Relaxed structures: amorphous SiO2/HfO2 with an oxide layer of 50% Ho and 50% Zr

Each slab has the added oxide between SiO2 below and HfO2 above. Learned potentials melted, quenched and relaxed it. DFT then relaxed only its middle, for up to 12 steps.

A slab (Hf24Ho4O110Si24Zr4), relaxed in r2SCAN:
166
Lattice="10.5 0 0 0 10.5 0 0 0 29" pbc="T T F"
O 6.88 1.986 5.167
O 9.453 3.037 5.157
O 0.9 5.006 5.26
O 8.8 5.603 5.381
O 7.811 8.13 5.402
O 8.746 0.333 5.54
O 3.539 5.602 5.558
Si 8.409 1.913 5.743
O 6.226 5.941 5.66
O 4.389 0.881 5.819
Si 9.922 4.499 5.777
O 1.839 7.519 5.771
O 4.967 3.49 5.866
Si 2.026 5.938 6.024
Si 7.684 6.596 6.003
Si 5.539 1.998 6.09
O 10.185 8.838 6.089
O 2.057 10.131 6.071
Si 4.941 5.082 6.177
Si 8.664 9.329 6.15
Si 1.22 8.806 6.514
Si 3.386 0.126 6.861
O 8.416 2.32 7.314
O 10.035 4.465 7.406
O 3.985 9.291 7.547
O 5.978 1.661 7.636
O 1.813 5.718 7.625
O 7.998 6.759 7.618
O 8.048 9.364 7.67
O 4.933 5.23 7.78
O 3.024 1.074 8.104
O 1.264 8.725 8.135
O 1.68 3.224 8.203
Si 0.859 4.606 8.32
O 5.887 7.891 8.329
Si 7.259 2.281 8.429
Si 7.469 8.053 8.47
Si 4.512 8.521 8.848
Si 2.796 2.327 9.067
O 6.684 3.692 9.057
Si 5.208 4.395 9.129
O 4.091 3.253 9.254
O 10.343 0.197 9.444
O 3.662 7.332 9.511
Si 0.711 9.294 9.54
O 7.918 1.443 9.645
O 0.522 5.127 9.774
O 7.767 7.827 10.013
O 4.542 9.737 9.98
O 10.304 8.179 10.271
Si 9.14 0.726 10.436
O 2.888 1.46 10.488
O 4.957 5.26 10.513
O 1.978 9.51 10.491
Si 3.281 10.4 10.763
Si 3.992 6.583 10.911
Si 8.884 8.363 11.038
Si 1.183 5.009 11.242
O 8.582 9.931 11.214
O 2.575 5.941 11.428
O 1.791 3.562 11.477
O 9.697 1.68 11.632
O 4.72 7.408 12.052
O 10.477 5.47 12.178
O 8.841 7.58 12.418
O 3.563 10.278 12.372
Ho 3.557 3.886 12.641
O 6.362 9.753 13.016
Si 9.183 1.65 13.181
Si 9.512 6.299 13.174
O 7.566 1.872 13.298
O 8.252 5.371 13.61
Si 2.838 0.39 13.736
Hf 4.859 8.639 13.744
O 2.907 2.043 13.804
O 9.335 0.208 13.945
O 2.377 4.779 14.036
O 1.436 10.223 13.964
O 9.711 2.909 14.065
O 5.317 3.455 14.18
Zr 7.452 3.7 14.292
O 10.479 6.87 14.317
O 3.459 7.451 14.509
Zr 7.324 10.254 14.602
O 4.075 0.048 14.765
Ho 1.202 3.128 15.091
Zr 1.835 6.564 15.106
O 6.166 8.588 15.28
Zr 4.58 2.062 15.483
Hf 0.063 9.89 15.541
O 6.431 1.258 15.737
O 0.619 1.207 16.065
O 1.309 8.369 16.067
O 8.596 9.443 16.104
O 7.449 4.012 16.168
O 1.21 4.934 16.237
O 2.909 2.345 16.552
Ho 6.908 8.242 17.418
O 5.304 3.094 17.588
O 5.516 6.472 17.645
O 2.814 6.618 17.703
O 0.371 9.982 17.802
O 2.942 10.051 17.791
Hf 1.7 1.211 17.874
Ho 6.851 1.501 17.929
Hf 6.729 4.819 17.872
O 5.813 10.083 17.909
O 0.671 3.101 18.015
O 0.305 6.751 18.004
O 8.085 6.248 18.097
Hf 1.755 8.353 18.103
Hf 1.441 5.063 18.177
O 8.743 1.152 18.777
O 7.936 3.529 18.84
O 8.421 8.584 19.112
O 3.17 1.505 19.312
O 3.081 4.673 19.333
Hf 4.329 6.618 19.269
Hf 4.399 10.034 19.302
Hf 9.714 2.917 19.388
Hf 4.339 3.08 19.419
Hf 9.449 6.824 19.389
Hf 9.685 10.055 19.415
O 3.177 8.315 19.579
O 0.511 1.255 19.849
O 5.689 1.402 19.844
O 5.663 4.845 19.779
O 0.057 4.881 19.795
O 5.636 8.242 19.799
O 0.445 8.374 19.878
O 4.484 3.078 21.492
O 9.734 3.074 21.484
O 4.484 6.579 21.491
O 9.732 6.577 21.484
O 4.486 10.081 21.492
O 9.735 10.079 21.488
O 1.764 3.08 21.68
O 7.013 3.081 21.686
O 1.764 6.578 21.684
O 7.014 6.582 21.691
O 1.765 10.077 21.683
O 7.015 10.083 21.686
Hf 0.65 1.328 21.965
Hf 5.899 1.331 21.975
Hf 0.651 4.827 21.966
Hf 5.902 4.831 21.976
Hf 0.652 8.328 21.968
Hf 5.902 8.332 21.974
Hf 3.235 3.078 23.075
Hf 8.489 3.078 23.073
Hf 3.238 6.577 23.076
Hf 8.492 6.579 23.076
Hf 3.237 10.078 23.075
Hf 8.489 10.081 23.075
O 9.787 1.329 23.444
O 9.787 4.826 23.441
O 4.535 8.328 23.448
O 9.787 8.324 23.444
O 2.092 1.331 23.491
O 4.535 1.328 23.452
O 7.344 1.332 23.5
O 2.092 4.828 23.497
O 4.536 4.83 23.451
O 7.346 4.829 23.502
O 2.093 8.329 23.498
O 7.346 8.335 23.502

A slab (Hf24Ho4O110Si24Zr4), relaxed in r2SCAN:
166
Lattice="10.5 0 0 0 10.5 0 0 0 30" pbc="T T F"
O 8.882 0.385 5.366
O 0.942 1.291 5.46
O 3.593 0.827 5.593
O 0.524 9.231 5.589
O 6.196 0.616 5.679
O 0.556 6.672 5.821
Si 10.387 0.167 5.946
O 2.601 3.229 6.102
Si 7.65 1.052 6.212
Si 2.325 1.642 6.202
O 7.774 2.646 6.159
O 9.667 4.363 6.318
O 2.803 8.039 6.325
Si 1.197 8.036 6.442
O 5.389 7.23 6.508
Si 4.857 0.524 6.577
O 7.023 5.058 6.582
Si 8.195 3.984 6.938
O 4.294 5.002 6.913
Si 0.125 5.529 6.887
Si 5.708 5.776 7.17
Si 4.173 8.086 7.186
Si 2.924 4.26 7.317
O 4.696 9.592 7.278
O 1.544 5.079 7.547
O 10.269 0.291 7.557
O 7.701 0.554 7.764
O 2.305 1.253 7.806
O 4.858 1.587 7.835
O 9.619 6.216 7.981
O 0.794 8.129 8.039
O 8.339 3.732 8.535
O 8.791 8.791 8.461
Si 8.999 10.402 8.467
Si 3.509 1.893 8.712
O 3.242 3.494 8.722
O 3.883 7.493 8.68
Si 9.894 7.629 8.717
O 5.988 5.991 8.758
Si 5.012 6.932 9.668
O 9.24 0.494 9.966
Si 8.617 3.795 10.087
O 10.222 3.56 10.218
O 3.782 1.542 10.318
O 10.028 7.209 10.281
O 5.578 8.293 10.292
O 8.19 5.251 10.62
O 7.823 2.562 10.82
O 4.383 6.024 10.805
O 6.893 10.449 10.788
Si 8.117 0.979 11.051
Si 8.868 6.597 11.269
O 7.848 7.846 11.267
Si 6.651 8.919 11.287
O 1.871 2.632 11.498
Si 0.674 3.696 11.501
O 1.305 5.19 11.515
Si 3.451 2.364 11.722
O 4.379 3.698 11.868
Si 4.556 5.27 12.204
O 8.515 0.781 12.631
O 1.343 7.584 12.703
O 10.289 3.296 12.801
Si 1.752 6.031 12.815
O 9.181 6.155 12.771
O 6.272 8.993 12.849
O 5.91 5.683 12.998
O 3.349 5.865 13.127
O 0.707 10.187 13.213
O 3.556 1.761 13.262
Zr 10.222 1.373 13.738
Si 1.339 8.823 13.773
O 2.934 9.09 14.038
O 1.147 5.296 14.123
Zr 6.594 7.175 14.147
O 8.341 8.215 14.204
Ho 9.506 4.823 14.395
Ho 7.475 10.149 14.434
O 9.131 2.844 15.045
O 5.398 8.523 15.042
O 9.372 0.345 15.222
Zr 3.113 2.011 15.227
O 0.661 8.246 15.166
O 1.204 1.836 15.278
Si 3.867 9.009 15.342
O 7.593 6.234 15.759
O 3.795 0.087 15.931
O 3.281 3.877 15.954
Ho 1.874 6.047 16.013
Zr 9.267 7.777 15.97
O 10.233 5.98 16.188
O 3.296 7.745 16.224
O 7.74 9.224 16.431
Ho 9.893 1.907 16.753
O 5.294 2.179 17.203
O 5.208 5.727 17.194
O 5.236 9.178 17.545
Hf 4.245 3.962 17.825
O 8.577 3.623 17.882
O 8.519 0.71 18.048
O 2.856 2.071 18.016
Hf 7.163 5.743 17.953
O 8.662 7.441 17.99
Hf 4.257 0.403 18.084
O 2.76 5.707 18.068
Hf 4.297 7.44 18.072
Hf 7.128 9.228 18.282
O 2.884 9.25 18.333
Hf 7.022 2.251 18.462
O 6.156 4.064 18.754
O 6.266 7.346 18.799
O 6.127 0.48 18.983
O 0.125 2.162 18.958
O 0.116 5.67 19.112
O 0.057 9.202 19.134
Hf 9.64 3.969 19.72
Hf 9.656 0.421 19.799
O 3.621 3.924 19.838
Hf 9.68 7.391 19.772
Hf 2.116 2.186 19.934
O 3.615 0.535 20.027
O 8.169 5.634 19.958
Hf 2.068 5.654 20.006
O 3.658 7.329 19.988
Hf 2.018 9.216 20.074
O 8.178 9.223 20.115
O 8.17 2.247 20.176
O 1.108 3.888 20.504
O 1.133 7.418 20.544
O 1.098 0.496 20.563
O 5.613 2.205 21.267
O 5.599 5.689 21.328
O 5.596 9.187 21.303
O 9.075 3.993 21.734
O 9.034 7.403 21.741
O 9.045 0.443 21.764
Hf 4.65 0.452 21.845
Hf 4.625 3.943 21.822
O 3.124 2.238 21.854
O 3.112 5.642 21.857
Hf 4.649 7.433 21.852
O 3.131 9.184 21.867
Hf 7.542 2.193 22.128
Hf 7.541 5.697 22.128
Hf 7.542 9.194 22.131
O 6.653 3.944 22.746
O 6.652 0.444 22.753
O 0.627 2.184 22.785
O 0.626 5.69 22.787
O 6.651 7.444 22.755
O 0.626 9.188 22.796
Hf 10.063 0.442 23.501
Hf 10.065 3.942 23.488
Hf 10.064 7.442 23.497
O 3.704 0.44 23.674
Hf 2.377 2.189 23.721
O 3.706 3.944 23.673
Hf 2.378 5.691 23.723
O 3.708 7.442 23.684
Hf 2.379 9.188 23.727
O 8.849 2.192 23.848
O 8.848 5.686 23.843
O 8.847 9.188 23.854
O 1.338 0.442 24.57
O 1.339 3.937 24.561
O 1.337 7.437 24.568

A slab (Hf24Ho4O110Si24Zr4), relaxed in r2SCAN:
166
Lattice="10.5 0 0 0 10.5 0 0 0 29" pbc="T T F"
O 8.595 2.858 5.144
O 0.786 3.398 5.32
O 10.207 0.818 5.408
O 5.875 2.416 5.465
O 2.65 5.409 5.482
O 3.262 2.797 5.619
Si 10.053 2.413 5.746
O 3.583 8.041 5.692
O 1.741 9.798 5.684
O 4.184 0.282 5.904
Si 7.246 3.088 6.045
Si 2.167 3.931 6.023
Si 4.482 1.883 6.149
O 9.866 8.601 6.102
Si 0.245 10.005 6.218
O 7.181 4.684 6.328
O 5.073 6.066 6.256
Si 3.532 6.531 6.296
O 7.477 7.368 6.294
Si 3.209 9.513 6.28
Si 6.567 6.095 6.831
Si 8.673 8.107 7.126
O 10.048 2.59 7.356
O 7.49 2.323 7.454
O 4.572 2.184 7.739
O 2.063 4.099 7.658
O 2.935 6.519 7.817
O 0.291 10.341 7.809
O 3.147 9.309 7.882
O 8.343 9.506 7.921
Si 8.811 2.454 8.376
O 8.938 7.068 8.395
O 6.499 6.269 8.452
Si 2.335 5.307 8.729
Si 9.527 10.202 8.818
O 8.993 1.135 9.272
Si 4.616 1.72 9.271
O 4.715 0.103 9.441
O 8.686 3.76 9.362
Si 7.682 6.781 9.393
Si 3.462 9.568 9.425
O 1.023 5.777 9.556
O 3.453 4.889 9.84
O 3.182 2.149 9.91
O 7.133 8.216 9.922
O 5.915 2.264 10.088
O 9.887 9.364 10.148
O 2.137 10.255 10.058
O 3.894 8.311 10.359
O 7.91 5.823 10.661
Si 2.31 1.158 10.863
Si 8.534 4.213 11.008
O 7.116 0.099 11.126
Si 0.659 5.798 11.153
Si 6.88 1.697 11.267
Si 7.182 9.027 11.289
O 0.904 1.786 11.373
O 8.247 2.528 11.407
O 10.047 4.671 11.49
Si 3.524 5.008 11.466
O 0.227 7.313 11.598
Si 10.062 8.787 11.658
O 4.559 6.246 11.82
Si 4.385 7.865 11.838
O 2.026 5.421 11.961
O 8.476 8.527 12.147
O 3.212 0.803 12.163
O 4.042 3.719 12.245
O 5.974 8.354 12.184
O 6.16 1.902 12.722
O 7.849 4.428 12.651
O 0.217 9.868 12.657
O 3.656 8.487 13.098
Zr 0.414 1.297 13.236
Ho 7.167 6.403 13.217
Hf 4.109 2.066 13.393
O 2.064 2.397 13.966
O 9.245 1.983 14.101
Zr 7.431 3.003 14.07
O 8.643 7.256 14.547
O 5.501 6.816 14.558
O 4.742 0.487 14.695
O 5.284 3.17 14.798
Zr 4.723 8.792 14.796
O 7.402 4.773 15.174
O 0.172 4.604 15.39
O 9.374 9.798 15.355
Si 8.407 8.53 15.52
Zr 1.668 3.447 15.69
O 6.83 8.989 15.691
O 7.366 1.789 15.841
Ho 5.264 5.182 16.006
O 3.315 8.572 15.981
O 0.588 1.763 16.186
Hf 5.314 1.628 16.336
Ho 9.109 5.683 16.26
Hf 9.193 1.04 16.401
O 2.99 4.961 16.383
O 3.236 1.973 16.578
O 8.591 7.761 16.996
O 5.596 3.385 17.425
Ho 1.838 8.63 17.52
O 0.575 6.776 17.63
O 5.882 6.917 17.62
O 5.576 10.487 17.618
O 0.439 10.361 17.728
O 8.282 10.341 17.823
Hf 6.958 8.795 17.927
Hf 1.93 1.417 18.042
O 1.242 3.528 17.953
Hf 2.127 5.447 18.18
O 9.209 2.002 18.36
O 9.094 5.108 18.494
O 3.069 7.234 18.622
O 2.905 10.179 18.574
O 3.601 1.987 19.226
Hf 10.124 3.495 19.245
O 3.737 4.911 19.186
Hf 5.122 3.404 19.335
Hf 4.87 6.717 19.329
Hf 9.846 6.979 19.315
Hf 9.726 10.325 19.292
Hf 4.637 0.182 19.393
O 8.479 8.476 19.465
O 0.559 8.649 19.726
O 5.697 8.714 19.672
O 0.722 1.607 19.819
O 6.069 1.641 19.868
O 6.13 5.155 19.875
O 0.792 5.285 19.852
O 4.795 3.422 21.461
O 10.044 3.424 21.459
O 4.798 6.922 21.464
O 10.047 6.916 21.461
O 4.799 10.418 21.463
O 10.05 10.424 21.457
O 2.073 3.418 21.664
O 7.323 3.418 21.651
O 2.075 6.912 21.662
O 7.324 6.919 21.652
O 2.075 10.417 21.659
O 7.327 10.418 21.65
Hf 0.96 1.668 21.945
Hf 6.209 1.668 21.942
Hf 6.208 5.168 21.941
Hf 0.962 8.665 21.944
Hf 6.208 8.669 21.945
Hf 0.959 5.165 21.951
Hf 3.547 3.416 23.05
Hf 8.793 3.417 23.042
Hf 8.794 6.917 23.043
Hf 3.546 10.416 23.049
Hf 8.796 10.418 23.041
Hf 3.546 6.915 23.051
O 4.839 1.667 23.415
O 10.087 1.67 23.414
O 4.842 5.168 23.418
O 10.088 5.167 23.422
O 4.84 8.67 23.421
O 10.088 8.671 23.411
O 2.398 1.667 23.475
O 7.646 1.668 23.468
O 2.399 5.165 23.482
O 7.647 5.168 23.467
O 2.397 8.664 23.474
O 7.647 8.669 23.469

A slab (Hf24Ho4O110Si24Zr4), relaxed in r2SCAN:
166
Lattice="10.5 0 0 0 10.5 0 0 0 29" pbc="T T F"
O 2.804 2.815 5.28
O 8.186 3.61 5.262
O 5.684 2.677 5.428
O 4.209 0.537 5.491
O 9.304 6.249 5.518
O 7.726 0.898 5.646
O 0.268 4.088 5.601
O 0.856 7.983 5.703
Si 4.201 2.12 5.853
Si 7.235 2.443 5.936
Si 9.264 4.665 5.935
O 8.827 8.846 5.944
O 6.186 9.282 5.924
O 3.549 8.567 6.011
Si 1.425 3.113 6.172
Si 9.853 7.605 6.254
Si 4.667 9.713 6.312
Si 7.643 9.903 6.337
O 0.707 1.694 6.566
Si 2.077 8.446 6.686
O 1.689 9.894 7.291
O 4.124 2.274 7.459
O 8.797 4.752 7.489
O 7.365 2.613 7.558
O 1.978 3.761 7.557
Si 0.971 0.713 7.849
O 2.145 7.383 7.919
O 10.065 7.369 7.881
O 4.688 10.034 7.901
O 7.71 10.076 7.948
Si 2.926 2.761 8.426
O 6.515 4.832 8.415
Si 7.881 3.848 8.476
O 10.11 0.345 8.611
O 1.993 1.491 8.856
Si 0.854 7.152 8.884
Si 8.626 0.013 9.205
Si 4.785 9.901 9.525
O 1.42 5.764 9.614
O 3.03 3.515 9.836
Si 5.653 4.824 9.769
O 4.242 5.627 9.775
O 7.86 1.293 9.884
O 8.544 4.033 9.94
O 5.75 3.217 10.12
O 0.491 8.152 10.091
O 3.315 9.509 10.072
O 5.303 0.785 10.237
Si 2.76 5.07 10.237
O 5.774 8.803 10.276
O 8.727 9.344 10.323
Si 6.48 1.84 10.589
O 8.98 6.653 10.69
Si 8.175 5.3 10.947
O 6.584 5.556 10.864
Si 9.617 8.145 10.968
Si 2.913 9.546 11.66
O 2.662 5.126 11.849
Si 5.817 8.796 11.915
O 2.307 0.478 12.006
O 7.018 2.235 12.093
O 2.1 8.235 12.153
O 8.373 4.684 12.427
O 4.353 9.291 12.502
O 6.822 9.94 12.532
O 6.27 7.402 12.57
O 9.824 8.299 12.562
Si 7.486 3.461 13.05
O 1.027 3.417 13.142
Si 2.021 4.628 13.25
Ho 1.427 1.372 13.696
O 6.151 4.108 13.713
Zr 0.973 8.029 13.774
O 1.537 5.965 14.105
Zr 6.073 6.189 14.123
Si 6.543 10.405 14.073
O 5.32 0.92 14.245
O 8.488 2.927 14.197
O 3.241 4.263 14.322
O 1.733 9.775 14.3
O 4.417 7.167 14.627
O 8.057 0.14 14.751
O 6.138 9.111 14.997
Ho 3.738 9.531 15.112
Ho 4.695 2.789 15.189
O 7.559 6.756 15.229
O 2.879 1.386 15.442
O 10.175 8.274 15.5
Hf 8.226 8.59 15.491
O 0.078 1.31 15.561
Hf 3.192 5.974 15.595
O 2.259 7.806 15.688
Zr 8.658 1.913 15.793
O 5.111 4.936 15.964
O 6.629 2.08 16.307
Hf 1.496 1.014 16.992
Hf 0.982 8.153 17.232
O 2.643 9.815 17.151
O 9.361 3.045 17.413
O 2.172 5.946 17.366
O 7.901 8.956 17.362
O 1.785 2.922 17.567
O 4.449 2.933 17.62
O 0.048 9.954 17.724
O 4.624 6.672 17.78
O 10.117 6.657 17.76
O 5.163 9.939 17.848
Ho 0.51 4.61 17.909
Hf 5.676 4.788 17.908
Zr 5.897 1.424 18.089
O 7.134 6.172 18.216
Hf 6.118 8.108 18.301
O 7.704 0.902 18.709
O 6.807 3.326 18.81
O 2.175 8.144 19.026
O 2.232 1.014 19.069
Hf 3.413 9.859 19.118
Hf 3.085 2.898 19.214
Hf 3.155 6.37 19.242
Hf 9.036 9.88 19.156
Hf 8.654 2.746 19.279
Hf 8.789 6.641 19.292
O 2.002 4.65 19.555
O 4.574 4.742 19.623
O 9.566 4.673 19.642
O 4.646 1.265 19.731
O 7.484 8.296 19.688
O 9.905 1.192 19.783
O 4.675 8.21 19.773
O 10.014 8.208 19.79
O 3.456 2.94 21.381
O 8.707 2.948 21.384
O 3.461 6.446 21.38
O 8.709 6.445 21.386
O 8.711 9.945 21.385
O 3.459 9.952 21.384
O 0.735 2.946 21.581
O 5.985 2.943 21.578
O 0.737 6.444 21.574
O 5.987 6.446 21.582
O 0.737 9.945 21.582
O 5.989 9.946 21.576
Hf 4.87 1.194 21.868
Hf 10.123 1.195 21.869
Hf 4.874 4.694 21.864
Hf 10.121 4.695 21.869
Hf 4.875 8.197 21.866
Hf 10.123 8.194 21.869
Hf 2.208 2.944 22.968
Hf 7.456 2.944 22.968
Hf 2.209 6.443 22.963
Hf 7.46 6.444 22.971
Hf 2.209 9.945 22.97
Hf 7.458 9.945 22.968
O 3.502 1.196 23.344
O 8.75 1.197 23.339
O 3.503 4.694 23.334
O 8.752 4.697 23.344
O 3.503 8.197 23.336
O 8.753 8.195 23.342
O 1.06 1.196 23.396
O 6.309 1.194 23.395
O 1.062 4.697 23.394
O 6.311 4.695 23.393
O 1.062 8.192 23.395
O 6.312 8.198 23.396

A slab (Hf24Ho4O110Si24Zr4), relaxed in r2SCAN:
166
Lattice="10.5 0 0 0 10.5 0 0 0 29" pbc="T T F"
O 7.322 1.73 5.151
O 6.641 9.567 5.23
O 9.236 10.458 5.259
O 7.495 7.1 5.416
O 0.609 8.67 5.375
O 7.77 4.581 5.468
O 1.306 0.767 5.619
Si 7.697 0.242 5.703
O 10.034 6.24 5.682
O 4.83 7.526 5.818
O 2.22 6.694 5.876
Si 0.179 10.134 5.914
Si 6.352 8.117 5.962
O 3.028 2.708 6.089
Si 7.357 3.101 6.057
Si 8.454 5.959 6.058
O 4.219 4.967 6.178
Si 0.727 7.261 6.176
Si 3.73 6.478 6.442
O 5.844 3.1 6.674
Si 1.938 1.7 6.791
Si 4.263 3.494 6.845
O 8.655 2.882 6.986
O 7.672 0.173 7.337
O 6.643 8.289 7.545
O 0.143 10.117 7.544
O 0.671 2.4 7.592
O 8.443 6.073 7.692
O 0.541 7.594 7.777
O 2.887 0.908 7.877
O 3.634 6.554 8.04
Si 9.725 2.888 8.173
Si 7.491 9.409 8.346
O 3.903 3.24 8.438
Si 0.024 8.908 8.624
O 10.012 4.357 8.808
O 8.912 8.802 8.859
Si 3.469 1.78 9.115
Si 8.736 5.336 9.09
O 9.251 1.959 9.395
Si 3.549 6.803 9.631
O 6.809 10.016 9.668
O 7.675 4.361 9.791
O 4.744 1.128 9.861
O 4.808 7.834 9.934
O 0.665 9.616 9.987
O 2.227 1.582 10.185
O 9.177 6.493 10.15
O 2.155 7.335 10.189
O 3.861 5.468 10.547
Si 5.877 0.326 10.666
Si 1.315 0.413 10.848
Ho 8.582 2.935 11.079
Si 5.475 8.073 11.387
O 6.745 1.47 11.53
O 7.012 7.545 11.459
O 0.106 1.24 11.642
Si 8.493 6.861 11.58
O 5.347 9.687 11.716
Ho 1.095 8.025 11.873
O 2.071 10.04 11.99
Si 4.289 5.605 12.106
O 5.742 4.91 12.201
O 8.346 5.34 12.28
O 4.539 7.217 12.427
O 9.531 7.755 12.371
Si 6.311 1.926 13.113
O 4.818 2.472 13.111
Si 7.032 4.876 13.136
Si 0.409 1.65 13.216
O 3.293 4.918 13.167
O 7.309 3.238 13.309
O 1.988 2.018 13.363
O 9.983 2.892 13.571
O 1.682 8.035 13.949
O 6.563 0.677 14.037
O 0.291 0.315 14.145
Zr 3.34 3.174 14.222
Ho 2.619 10.123 14.215
O 6.913 5.805 14.415
O 10.038 6.119 15.141
O 3.788 1.38 15.378
O 7.085 8.586 15.387
O 4.171 9.15 15.42
Zr 8.107 6.893 15.643
Hf 5.916 10.105 15.643
Ho 9.898 3.764 15.658
Zr 0.866 7.547 15.693
O 2.991 4.013 16.11
Zr 0.037 0.289 16.201
O 9.619 8.703 16.231
O 1.704 9.463 16.155
O 8.976 1.718 16.383
O 1.264 1.857 16.377
O 8.245 4.856 16.468
O 6.34 1.349 16.708
O 2.405 6.882 16.877
Hf 3.189 2.014 17.187
Si 7.736 1.59 17.447
Hf 3.523 8.728 17.381
O 5.438 9.532 17.628
O 7.742 7.083 17.733
O 10.341 3.9 17.781
Hf 3.57 5.281 17.759
O 4.765 6.902 17.832
O 4.567 3.458 17.966
O 10.247 6.901 18
O 3.088 0.147 18.056
O 0.062 10.258 18.165
O 7.926 0.179 18.326
Hf 8.86 5.274 18.314
Hf 9.025 8.759 18.384
O 7.642 2.862 18.461
O 2.248 2.15 19.083
O 2.12 5.177 19.097
O 2.185 8.574 19.127
Hf 5.97 3.492 19.447
Hf 6.148 6.972 19.373
Hf 6.117 10.197 19.414
Hf 1.458 0.17 19.462
Hf 0.769 3.409 19.48
O 7.275 5.211 19.514
Hf 1.077 6.96 19.499
O 7.442 8.611 19.671
O 5.334 1.582 19.891
O 4.827 5.233 19.867
O 10.422 1.654 19.993
O 10.163 5.188 20.006
O 10.182 8.505 20
O 4.922 8.631 19.981
O 0.918 3.402 21.593
O 6.167 3.407 21.586
O 0.92 6.908 21.591
O 6.168 6.904 21.584
O 0.92 10.404 21.596
O 6.169 10.404 21.585
O 3.637 3.405 21.777
O 8.892 3.406 21.785
O 3.642 6.906 21.785
O 8.89 6.908 21.78
O 3.641 10.408 21.778
O 8.894 10.405 21.786
Hf 4.757 1.657 22.065
Hf 10.009 1.656 22.077
Hf 4.755 5.155 22.067
Hf 10.005 5.158 22.071
Hf 4.758 8.657 22.065
Hf 10.01 8.655 22.076
Hf 2.171 3.404 23.175
Hf 7.418 3.405 23.172
Hf 2.171 6.905 23.176
Hf 7.418 6.905 23.17
Hf 2.176 10.405 23.177
Hf 7.421 10.404 23.172
O 6.125 1.658 23.539
O 0.873 5.16 23.544
O 6.121 5.156 23.542
O 6.126 8.656 23.54
O 0.877 1.657 23.553
O 3.321 1.655 23.594
O 8.566 1.655 23.598
O 3.316 5.151 23.596
O 8.564 5.158 23.595
O 0.879 8.654 23.551
O 3.322 8.659 23.595
O 8.567 8.653 23.599
